Relaxed structures: Ta2Ni2GeSi

In Ta2Ni2GeSi, one Si atom in 4 was replaced by Al, Ga or As. All runs used one cell of 24 atoms, in which the atoms and the lattice relaxed.

Al substituting for Si in Ta2Ni2GeSi (Pmc21), 1 in 4, relaxed in r2SCAN:
24
Lattice="-3.7165 -0.0176 -6.2379 3.7165 -0.0176 -6.2379 3.7165 -7.1038 -0.0202" pbc="T T T"
Ni 1.858 -5.909 -10.415
Ta 1.858 -3.038 -9.576
Ta -0.029 -0.547 -9.364
Ni 3.648 -4.877 -8.455
Al 5.575 -6.127 -8.151
Si 1.858 -6.192 -8.087
Ge 0.002 -2.621 -7.702
Ge 3.714 -2.621 -7.702
Ni -1.858 -1.263 -7.272
Ni 1.858 -1.273 -7.278
Ta 1.858 -4.105 -6.455
Ta 5.575 -4.08 -6.433
Ta -0.002 -6.613 -6.242
Ta 3.719 -6.613 -6.242
Ni 0.001 -2.235 -5.349
Ni 3.715 -2.235 -5.349
Si -1.858 -0.975 -4.956
Si 1.858 -0.973 -4.979
Ge 0.005 -4.524 -4.568
Ge 3.711 -4.524 -4.568
Ni 1.858 -5.909 -4.278
Ta 1.858 -3.034 -3.328
Ta 0.029 -0.529 -3.126
Ni 3.785 -4.859 -2.217

Al substituting for Si in Ta2Ni2GeSi (Pmc21), 1 in 4, relaxed in PBEsol:
24
Lattice="-3.7151 -0.0175 -6.2044 3.7151 -0.0175 -6.2044 3.7151 -7.0771 -0.02" pbc="T T T"
Ni 1.858 -5.881 -10.365
Ta 1.858 -3.036 -9.523
Ta -0.031 -0.539 -9.312
Ni 3.65 -4.858 -8.406
Al 5.573 -6.105 -8.104
Si 1.858 -6.166 -8.04
Ge 0.001 -2.609 -7.664
Ge 3.714 -2.609 -7.664
Ni -1.858 -1.262 -7.237
Ni 1.858 -1.272 -7.246
Ta 1.858 -4.082 -6.421
Ta 5.573 -4.058 -6.398
Ta -0.002 -6.594 -6.207
Ta 3.717 -6.594 -6.207
Ni 0.001 -2.228 -5.316
Ni 3.714 -2.228 -5.316
Si 1.858 -0.97 -4.951
Si -1.858 -0.974 -4.924
Ge 0.005 -4.508 -4.547
Ge 3.71 -4.508 -4.547
Ni 1.858 -5.881 -4.259
Ta 1.858 -3.029 -3.31
Ta 0.031 -0.521 -3.108
Ni 3.781 -4.84 -2.201

Ga substituting for Si in Ta2Ni2GeSi (Pmc21), 1 in 4, relaxed in r2SCAN:
24
Lattice="-3.7158 -0.0158 -6.2333 3.7158 -0.0158 -6.2333 3.7158 -7.1037 -0.0181" pbc="T T T"
Ni 1.858 -5.903 -10.412
Ta 1.858 -3.04 -9.571
Ta -0.013 -0.535 -9.356
Ni 3.654 -4.869 -8.451
Si 1.858 -6.182 -8.087
Ga 5.574 -6.158 -8.11
Ge -0.005 -2.617 -7.701
Ge 3.721 -2.617 -7.701
Ni -1.858 -1.251 -7.277
Ni 1.858 -1.308 -7.242
Ta 1.858 -4.102 -6.452
Ta 5.574 -4.081 -6.438
Ta 0.009 -6.611 -6.233
Ta 3.707 -6.611 -6.233
Ni 0.006 -2.23 -5.347
Ni 3.71 -2.23 -5.347
Si -1.858 -0.98 -4.959
Si 1.858 -0.962 -4.961
Ge 0.005 -4.519 -4.568
Ge 3.71 -4.519 -4.568
Ni 1.858 -5.903 -4.266
Ta 1.858 -3.028 -3.332
Ta 0.013 -0.519 -3.122
Ni 3.778 -4.853 -2.217

Ga substituting for Si in Ta2Ni2GeSi (Pmc21), 1 in 4, relaxed in PBEsol:
24
Lattice="-3.7146 -0.0149 -6.1997 3.7146 -0.0149 -6.1997 3.7146 -7.075 -0.017" pbc="T T T"
Ni 1.857 -5.872 -10.362
Ta 1.857 -3.035 -9.517
Ta -0.013 -0.525 -9.303
Ni 3.657 -4.849 -8.402
Ga 5.572 -6.133 -8.06
Si 1.857 -6.154 -8.041
Ge -0.006 -2.603 -7.662
Ge 3.72 -2.603 -7.662
Ni 1.857 -1.305 -7.211
Ni -1.857 -1.25 -7.243
Ta 1.857 -4.078 -6.417
Ta 5.572 -4.057 -6.403
Ta 0.009 -6.589 -6.198
Ta 3.706 -6.589 -6.198
Ni 0.006 -2.221 -5.313
Ni 3.709 -2.221 -5.313
Si -1.857 -0.977 -4.928
Si 1.857 -0.959 -4.932
Ge 0.005 -4.501 -4.548
Ge 3.71 -4.501 -4.548
Ni 1.857 -5.872 -4.243
Ta 1.857 -3.023 -3.313
Ta 0.013 -0.51 -3.103
Ni 3.772 -4.834 -2.202

As substituting for Si in Ta2Ni2GeSi (Pmc21), 1 in 4, relaxed in r2SCAN:
24
Lattice="-3.7017 -0.0032 -6.2451 3.7017 -0.0032 -6.2451 3.7017 -7.1127 -0.0037" pbc="T T T"
Ta 1.851 -3.014 -9.568
Ta -0.014 -0.54 -9.387
Ni 3.674 -4.848 -8.438
Si 1.851 -6.154 -8.132
As 5.552 -6.161 -8.113
Ge -0.005 -2.599 -7.677
Ge 3.707 -2.599 -7.677
Ni -1.851 -1.209 -7.328
Ni 1.851 -1.248 -7.295
Ta 1.851 -4.119 -6.439
Ta 5.552 -4.091 -6.426
Ta 0.034 -6.596 -6.233
Ta 3.668 -6.596 -6.233
Ni 0.006 -2.247 -5.325
Ni 3.695 -2.247 -5.325
Si -1.851 -0.991 -5
Si 1.851 -0.962 -5.004
Ge 0.004 -4.512 -4.548
Ge 3.698 -4.512 -4.548
Ni 1.851 -5.917 -4.243
Ni 5.552 -5.907 -4.219
Ta 1.851 -2.978 -3.33
Ta 0.014 -0.537 -3.142
Ni 3.729 -4.845 -2.193

As substituting for Si in Ta2Ni2GeSi (Pmc21), 1 in 4, relaxed in PBEsol:
24
Lattice="-3.701 -0.0013 -6.2095 3.701 -0.0013 -6.2095 3.701 -7.0824 -0.0015" pbc="T T T"
Ta 1.851 -3.007 -9.509
Ta -0.011 -0.526 -9.331
Ni 3.677 -4.824 -8.382
Si 1.85 -6.12 -8.085
As 5.551 -6.127 -8.063
Ge -0.005 -2.582 -7.633
Ge 3.706 -2.582 -7.633
Ni -1.85 -1.203 -7.296
Ni 1.85 -1.241 -7.263
Ta 1.851 -4.091 -6.4
Ta 5.551 -4.064 -6.387
Ta 0.033 -6.573 -6.199
Ta 3.668 -6.573 -6.199
Ni 0.006 -2.24 -5.285
Ni 3.695 -2.24 -5.285
Si -1.851 -0.988 -4.971
Si 1.85 -0.961 -4.973
Ge 0.003 -4.496 -4.524
Ge 3.698 -4.496 -4.524
Ni 1.851 -5.886 -4.219
Ni 5.551 -5.878 -4.203
Ta 1.85 -2.975 -3.306
Ta 0.011 -0.525 -3.122
Ni 3.725 -4.822 -2.173
